Relaxed structures from a DFT study of these cases:
- the reaction Hf(NMe2)4 → Hf(NMe2)3* + NMe2* (Hf(NMe2)4 = tetrakis(dimethylamido)hafnium) at a full inhibitor layer of aniline (bound by aniline → C6H6N* + ½ H2; 2.0 per nm²), less one molecule per cell, on bare Co(0001)
- tetrakis(dimethylamido)hafnium adsorbed on a full inhibitor layer of aniline (bound by aniline → C6H6N* + ½ H2; 2.0 per nm²), less one molecule per cell, on bare Co(0001)
- the reaction [C6H5N]H* + Hf(NMe2)4 → [C6H5N]Hf(NMe2)3* + HNMe2 (Hf(NMe2)4 = tetrakis(dimethylamido)hafnium) at a full inhibitor layer of aniline (bound by aniline → C6H6N* + ½ H2; 2.0 per nm²), less one molecule per cell, on bare Co(0001)
- the reaction Hf(NMe2)4 → C8H23HfN4* + H* (by C-H scission; Hf(NMe2)4 = tetrakis(dimethylamido)hafnium) at a full inhibitor layer of aniline (bound by aniline → C6H6N* + ½ H2; 2.0 per nm²), less one molecule per cell, on bare Co(0001)
- the reaction [C6H5N]H* + Hf(NMe2)4 → [C6H5N]Hf(NMe2)3* + HNMe2 (Hf(NMe2)4 = tetrakis(dimethylamido)hafnium) at a full inhibitor layer of aniline (bound by aniline → C6H6N* + ½ H2; 2.0 per nm²) on bare Co(0001)
- the reaction Hf(NMe2)4 → C8H23HfN4* + H* (by C-H scission; Hf(NMe2)4 = tetrakis(dimethylamido)hafnium) at a full inhibitor layer of aniline (bound by aniline → C6H6N* + ½ H2; 2.0 per nm²) on bare Co(0001)
- tetrakis(dimethylamido)hafnium adsorbed on a full inhibitor layer of aniline (bound by aniline → C6H6N* + ½ H2; 2.0 per nm²) on bare Co(0001)
- the reaction Hf(NMe2)4 → Hf(NMe2)3* + NMe2* (Hf(NMe2)4 = tetrakis(dimethylamido)hafnium) at a full inhibitor layer of aniline (bound by aniline → C6H6N* + ½ H2; 2.0 per nm²) on bare Co(0001)

They can include metastable forms and reference structures, such as a clean host or a free molecule. Learned potentials proposed many of the starting structures, and made any amorphous part.

A slab (C18Co112H29HfN5, net moment 199.7 μB), relaxed in r2SCAN+rVV10 with the first 56 atoms held:
165
Lattice="13.0347 0 0 -6.5174 11.2884 0 0 0 27.5" pbc="T T F"
Co 3.724 0.537 6
Co 10.242 0.537 6
Co -0.466 1.344 6
Co 6.052 1.344 6
Co 1.862 2.15 6
Co 8.38 2.15 6
Co 4.19 2.957 6
Co 10.707 2.957 6
Co 0 3.763 6
Co 6.517 3.763 6
Co 2.328 4.569 6
Co 8.845 4.569 6
Co -1.862 5.375 6
Co 4.655 5.375 6
Co 0.465 6.182 6
Co 6.983 6.182 6
Co -3.724 6.988 6
Co 2.793 6.988 6
Co -1.397 7.794 6
Co 5.121 7.794 6
Co 0.931 8.601 6
Co 7.448 8.601 6
Co -3.259 9.407 6
Co 3.259 9.407 6
Co -0.931 10.213 6
Co 5.586 10.213 6
Co -5.121 11.02 6
Co 1.397 11.02 6
Co 5.121 0.269 8.001
Co 11.638 0.269 8.001
Co 0.931 1.075 8.001
Co 7.448 1.075 8.001
Co 3.259 1.881 8.001
Co 9.776 1.881 8.001
Co -0.931 2.688 8.001
Co 5.586 2.688 8.001
Co 1.397 3.494 8.001
Co 7.914 3.494 8.001
Co 3.724 4.3 8.001
Co 10.242 4.3 8.001
Co -0.465 5.107 8.001
Co 6.052 5.107 8.001
Co 1.862 5.913 8.001
Co 8.38 5.913 8.001
Co -2.328 6.719 8.001
Co 4.19 6.719 8.001
Co 0 7.526 8.001
Co 6.517 7.526 8.001
Co -4.19 8.332 8.001
Co 2.328 8.332 8.001
Co -1.862 9.138 8.001
Co 4.655 9.138 8.001
Co 0.466 9.945 8.001
Co 6.983 9.945 8.001
Co -3.724 10.751 8.001
Co 2.793 10.751 8.001
Co 10.248 0.539 10.043
Co 8.386 2.177 10.05
Co 10.714 2.978 10.047
Co 0.02 3.772 10.041
Co 2.345 4.574 10.035
Co 2.797 6.992 10.049
Co -1.384 7.808 10.041
Co 5.125 7.79 10.039
Co -3.25 9.423 10.043
Co 3.259 9.41 10.047
Co -0.921 10.235 10.045
Co 1.404 11.023 10.04
Co 3.7 0.542 10.087
Co -0.467 1.353 10.052
Co 6.054 1.375 10.07
Co 1.878 2.127 10.1
Co 4.203 2.927 10.113
Co 6.52 3.763 10.139
Co 8.842 4.588 10.094
Co -1.852 5.384 10.054
Co 4.687 5.366 10.057
Co 0.476 6.195 10.055
Co 7.01 6.164 10.078
Co -3.727 6.992 10.065
Co 0.936 8.611 10.058
Co 7.441 8.619 10.064
Co 5.593 10.22 10.078
Co -5.142 11.012 10.107
Co 7.483 1.046 11.93
Co 9.809 1.852 11.937
Co -0.929 2.731 11.943
Co 3.725 4.315 11.947
Co -4.177 8.364 11.942
Co 5.137 0.283 11.962
Co 11.626 0.265 12
Co 0.865 1.103 12.035
Co 1.403 3.524 11.958
Co 10.304 4.32 12.014
Co -0.446 5.13 11.97
Co 1.862 5.925 11.975
Co 4.16 6.729 11.954
Co -2.287 6.759 11.952
Co 0.014 7.539 11.988
Co 6.495 7.511 11.952
Co 2.315 8.339 11.986
Co 4.616 9.111 11.956
Co -1.836 9.154 11.954
Co 0.468 9.948 11.984
Co -3.73 10.726 12.018
Co 2.794 10.738 11.976
Co 7.999 3.457 12.057
Co 6.034 5.143 12.079
Co 8.443 5.964 12.087
Co 6.925 9.872 12.124
Co 3.283 1.936 12.212
Co 5.613 2.666 12.157
C 2.211 0.674 14.015
N 3.218 1.594 14.039
C 8.998 4.585 13.974
C 12.839 0.091 14.051
C 0.829 1.084 14.075
C 8.119 3.458 14.098
C 6.699 3.672 14.123
C 6.181 5.018 14.107
C 8.505 5.925 14.107
C 7.089 6.121 14.053
C -5.05 9.589 14.135
C -3.988 10.554 14.072
H 10.061 4.419 14.186
C 6.63 9.989 14.18
H 11.812 0.402 14.263
N 5.817 2.632 14.251
H 6.685 7.098 14.317
H 6.35 1.775 14.388
H 0.612 2.085 14.43
H -4.789 8.579 14.433
H 8.51 2.513 14.462
H 5.188 5.153 14.517
H 9.167 6.694 14.486
H 5.851 9.304 14.494
H -3.008 10.285 14.455
H 2.293 4.902 14.811
H 3.433 6.23 15.044
H 5.908 0.016 15.226
C 2.923 5.394 15.56
Hf 3.999 2.45 15.772
N 3.851 4.461 16.153
C 6.102 0.18 16.293
H 2.259 5.85 16.311
H 7.188 0.34 16.412
H 1.266 0.045 16.822
N 5.315 1.271 16.819
H 0.29 2.314 16.836
H 5.256 5.914 16.789
H -0.651 10.519 16.8
N 2.361 1.863 16.915
H 1.372 3.713 16.995
H -3.502 11.162 17.078
C 4.652 5.081 17.186
C 2.146 0.491 17.319
C 1.228 2.674 17.294
H 5.351 4.36 17.623
H 4.032 5.486 17.999
C 5.414 1.356 18.259
H 1.968 0.415 18.404
H 1.065 2.655 18.384
H 6.439 1.582 18.592
H 4.754 2.139 18.645
H 5.115 0.413 18.744

A slab (C20Co112H36HfN6, net moment 199.5 μB), relaxed in r2SCAN+rVV10 with the first 56 atoms held:
175
Lattice="13.0347 0 0 -6.5174 11.2884 0 0 0 27.5" pbc="T T F"
Co 3.724 0.537 6
Co 10.242 0.537 6
Co -0.466 1.344 6
Co 6.052 1.344 6
Co 1.862 2.15 6
Co 8.38 2.15 6
Co 4.19 2.957 6
Co 10.707 2.957 6
Co 0 3.763 6
Co 6.517 3.763 6
Co 2.328 4.569 6
Co 8.845 4.569 6
Co -1.862 5.375 6
Co 4.655 5.375 6
Co 0.465 6.182 6
Co 6.983 6.182 6
Co -3.724 6.988 6
Co 2.793 6.988 6
Co -1.397 7.794 6
Co 5.121 7.794 6
Co 0.931 8.601 6
Co 7.448 8.601 6
Co -3.259 9.407 6
Co 3.259 9.407 6
Co -0.931 10.213 6
Co 5.586 10.213 6
Co -5.121 11.02 6
Co 1.397 11.02 6
Co 5.121 0.269 8.001
Co 11.638 0.269 8.001
Co 0.931 1.075 8.001
Co 7.448 1.075 8.001
Co 3.259 1.881 8.001
Co 9.776 1.881 8.001
Co -0.931 2.688 8.001
Co 5.586 2.688 8.001
Co 1.397 3.494 8.001
Co 7.914 3.494 8.001
Co 3.724 4.3 8.001
Co 10.242 4.3 8.001
Co -0.465 5.107 8.001
Co 6.052 5.107 8.001
Co 1.862 5.913 8.001
Co 8.38 5.913 8.001
Co -2.328 6.719 8.001
Co 4.19 6.719 8.001
Co 0 7.526 8.001
Co 6.517 7.526 8.001
Co -4.19 8.332 8.001
Co 2.328 8.332 8.001
Co -1.862 9.138 8.001
Co 4.655 9.138 8.001
Co 0.466 9.945 8.001
Co 6.983 9.945 8.001
Co -3.724 10.751 8.001
Co 2.793 10.751 8.001
Co 8.372 2.146 10.027
Co 4.182 2.952 10.034
Co -0.005 3.761 10.02
Co 6.509 3.773 10.037
Co 4.675 5.382 10.033
Co 7.015 6.188 10.047
Co -1.389 7.788 10.036
Co 5.104 7.796 10.014
Co 0.914 8.614 10.01
Co 7.447 8.619 10.049
Co -3.244 9.41 10.012
Co -0.919 10.243 10.044
Co 3.738 0.539 10.081
Co 10.233 0.508 10.098
Co -0.455 1.332 10.053
Co 6.057 1.342 10.095
Co 1.858 2.127 10.074
Co 10.694 2.962 10.053
Co 2.312 4.604 10.086
Co 8.882 4.607 10.071
Co -1.832 5.367 10.079
Co 0.499 6.185 10.1
Co -3.717 6.994 10.067
Co 2.77 6.966 10.067
Co 3.255 9.434 10.056
Co 5.609 10.195 10.062
Co -5.141 11.03 10.12
Co 1.444 11.033 10.116
Co -0.925 2.658 11.93
Co 7.959 3.519 11.885
Co 3.731 4.315 11.926
Co 6.463 7.542 11.905
Co -4.205 8.354 11.938
Co 2.29 8.364 11.933
Co -1.844 9.128 11.926
Co -3.701 10.693 11.944
Co 11.635 0.244 11.954
Co 3.322 1.899 12.024
Co 9.801 1.851 11.962
Co 5.619 2.728 12.007
Co 1.439 3.467 11.961
Co -0.383 5.105 12.013
Co 6.038 5.163 11.961
Co -2.301 6.709 11.965
Co 4.16 6.761 11.954
Co 0.022 7.55 11.971
Co 4.593 9.145 11.975
Co 0.464 9.952 11.959
Co 5.151 0.261 12.112
Co 7.415 1.089 12.088
Co 10.294 4.307 12.083
Co 8.367 5.983 12.103
Co 6.945 9.884 12.132
Co 0.918 1.077 12.151
Co 1.886 5.951 12.446
Co 2.745 10.697 12.501
H -0.003 3.618 12.913
N 6.764 2.313 13.597
N 4.147 0.973 13.718
C 2.922 0.341 13.934
C 9.119 3.078 13.869
C 7.708 3.339 13.863
C 7.3 4.714 13.893
H 9.429 2.034 14.003
C -4.901 9.535 14.048
C -3.63 10.204 13.966
C 10.076 4.114 14.143
H 6.234 4.908 14.069
C 1.705 1.092 14.165
C 9.629 5.461 14.191
C 0.936 5.573 14.244
C 8.238 5.762 14.162
C 6.934 10.273 14.195
C 0.473 0.42 14.258
H 4.298 1.802 14.287
H -4.898 8.493 14.344
H -2.727 9.676 14.252
H 6.43 1.805 14.411
N 2.21 6.06 14.423
H 5.586 7.194 14.438
H 1.794 2.119 14.501
H -1.976 3.853 14.515
H -2.711 6.235 14.505
H 0.117 6.256 14.455
Hf 2.469 8.343 14.511
H -0.625 9.341 14.518
H -0.395 0.96 14.616
H 0.765 4.545 14.559
H 7.878 6.688 14.586
H 6.065 9.753 14.57
N 2.566 10.623 14.593
H 2.925 4.081 14.657
H 4.164 5.337 14.688
H 0.495 11.057 14.736
H 4.644 10.677 14.878
C 3.149 5.101 14.996
H 10.368 0.941 15.166
C 3.753 11.14 15.275
C 1.423 11.238 15.276
H 8.08 1.033 15.37
H -1.305 7.981 15.415
C 5.418 7.416 15.5
C -0.561 8.797 15.464
N 4.139 8.057 15.685
N 0.768 8.278 15.669
H 6.242 8.058 15.851
H 3.092 5.135 16.092
H 5.498 6.475 16.068
H -0.879 9.472 16.276
H 1.322 10.834 16.294
H 3.707 10.943 16.355
H 0.054 6.63 16.79
C 0.796 7.443 16.853
H 1.773 6.975 16.992
C 3.985 8.436 17.079
H 3.034 8.948 17.254
H 4.788 9.118 17.398
H 4.019 7.559 17.746
H 0.569 8.018 17.765

A slab (C20Co112H36HfN6, net moment 199.7 μB), relaxed in r2SCAN+rVV10 with the first 56 atoms held:
175
Lattice="13.0347 0 0 -6.5174 11.2884 0 0 0 27.5" pbc="T T F"
Co 3.724 0.537 6
Co 10.242 0.537 6
Co -0.466 1.344 6
Co 6.052 1.344 6
Co 1.862 2.15 6
Co 8.38 2.15 6
Co 4.19 2.957 6
Co 10.707 2.957 6
Co 0 3.763 6
Co 6.517 3.763 6
Co 2.328 4.569 6
Co 8.845 4.569 6
Co -1.862 5.375 6
Co 4.655 5.375 6
Co 0.465 6.182 6
Co 6.983 6.182 6
Co -3.724 6.988 6
Co 2.793 6.988 6
Co -1.397 7.794 6
Co 5.121 7.794 6
Co 0.931 8.601 6
Co 7.448 8.601 6
Co -3.259 9.407 6
Co 3.259 9.407 6
Co -0.931 10.213 6
Co 5.586 10.213 6
Co -5.121 11.02 6
Co 1.397 11.02 6
Co 5.121 0.269 8.001
Co 11.638 0.269 8.001
Co 0.931 1.075 8.001
Co 7.448 1.075 8.001
Co 3.259 1.881 8.001
Co 9.776 1.881 8.001
Co -0.931 2.688 8.001
Co 5.586 2.688 8.001
Co 1.397 3.494 8.001
Co 7.914 3.494 8.001
Co 3.724 4.3 8.001
Co 10.242 4.3 8.001
Co -0.465 5.107 8.001
Co 6.052 5.107 8.001
Co 1.862 5.913 8.001
Co 8.38 5.913 8.001
Co -2.328 6.719 8.001
Co 4.19 6.719 8.001
Co 0 7.526 8.001
Co 6.517 7.526 8.001
Co -4.19 8.332 8.001
Co 2.328 8.332 8.001
Co -1.862 9.138 8.001
Co 4.655 9.138 8.001
Co 0.466 9.945 8.001
Co 6.983 9.945 8.001
Co -3.724 10.751 8.001
Co 2.793 10.751 8.001
Co 8.38 2.143 10.026
Co 4.185 2.95 10.041
Co 0.001 3.779 10.026
Co 6.51 3.768 10.038
Co 4.675 5.383 10.036
Co 7.011 6.186 10.047
Co 5.109 7.8 10.02
Co 0.906 8.594 10.024
Co -3.253 9.415 10.014
Co 3.255 9.443 10.048
Co -0.924 10.238 10.04
Co 3.741 0.546 10.071
Co 10.234 0.512 10.093
Co -0.452 1.341 10.063
Co 6.061 1.343 10.086
Co 1.857 2.12 10.093
Co 10.703 2.965 10.05
Co 2.318 4.601 10.071
Co 8.876 4.607 10.069
Co -1.844 5.371 10.059
Co 0.495 6.198 10.097
Co -3.732 7 10.06
Co 2.784 6.974 10.055
Co -1.388 7.795 10.057
Co 7.443 8.627 10.056
Co 5.603 10.202 10.057
Co -5.161 11.043 10.137
Co 1.44 11.025 10.103
Co -0.898 2.682 11.936
Co 7.966 3.508 11.884
Co 3.743 4.308 11.924
Co -2.35 6.712 11.938
Co 6.474 7.531 11.906
Co 2.316 8.378 11.911
Co -1.869 9.144 11.942
Co 0.454 9.936 11.946
Co -3.718 10.742 11.922
Co 11.642 0.239 11.956
Co 9.819 1.849 11.96
Co 3.344 1.897 12.043
Co 5.633 2.715 12.017
Co 1.456 3.469 11.953
Co -0.412 5.098 11.972
Co 6.048 5.143 11.962
Co 4.179 6.751 11.958
Co -4.21 8.368 11.95
Co 4.605 9.141 11.965
Co 5.169 0.258 12.086
Co 7.432 1.076 12.069
Co 10.308 4.3 12.069
Co 8.361 5.971 12.107
Co -0.013 7.542 12.054
Co 1.915 5.964 12.23
Co 6.94 9.884 12.151
Co 0.906 1.095 12.378
Co 2.735 10.69 12.459
H 0.396 2.607 13.031
N 6.793 2.254 13.596
N 4.203 0.854 13.725
C 0.358 6.104 13.726
C 9.149 3.043 13.839
C 7.733 3.284 13.858
C 7.306 4.65 13.908
C -3.514 10.034 13.877
C 3.01 0.177 13.952
H 9.481 2.004 13.98
H -0.191 7.036 13.998
C -4.769 9.34 14.007
C 10.096 4.09 14.114
H 6.238 4.822 14.088
H -0.238 5.242 14.082
H -2.592 9.507 14.117
C 9.627 5.433 14.174
C 8.23 5.71 14.168
N 1.701 6.116 14.201
H -4.728 8.284 14.25
C 1.804 0.874 14.318
H 4.314 1.696 14.285
C 7.062 10.043 14.262
C 0.587 0.179 14.419
H 6.449 1.758 14.412
H 5.056 6.638 14.36
H -1.962 3.831 14.509
H -2.724 6.215 14.499
Hf 2.333 8.287 14.511
N 2.608 10.564 14.539
H 1.706 4.032 14.56
H 7.851 6.619 14.612
H 6.22 9.483 14.646
H 4.693 10.448 14.63
H 1.902 1.875 14.72
H -0.618 9.598 14.7
H -0.27 0.683 14.844
H 0.6 11.152 14.822
H 10.57 0.754 15.043
H 3.179 4.889 15.033
C 2.091 4.961 15.001
C 3.883 10.959 15.135
C 1.572 11.274 15.293
H 8.309 1.057 15.358
C 5.053 6.944 15.413
H 6.005 7.465 15.612
H -1.366 8.258 15.578
C -0.57 9.024 15.628
N 3.92 7.789 15.695
N 0.725 8.413 15.799
H 1.708 5.046 16.026
H 5.053 6.036 16.039
H 3.921 10.725 16.208
H 1.513 10.887 16.32
H -0.831 9.697 16.462
H -0.068 6.696 16.753
C 0.679 7.493 16.917
H 1.644 7.011 17.081
C 3.955 8.237 17.075
H 4.866 8.818 17.283
H 3.096 8.872 17.308
H 3.944 7.387 17.775
H 0.4 8.008 17.849
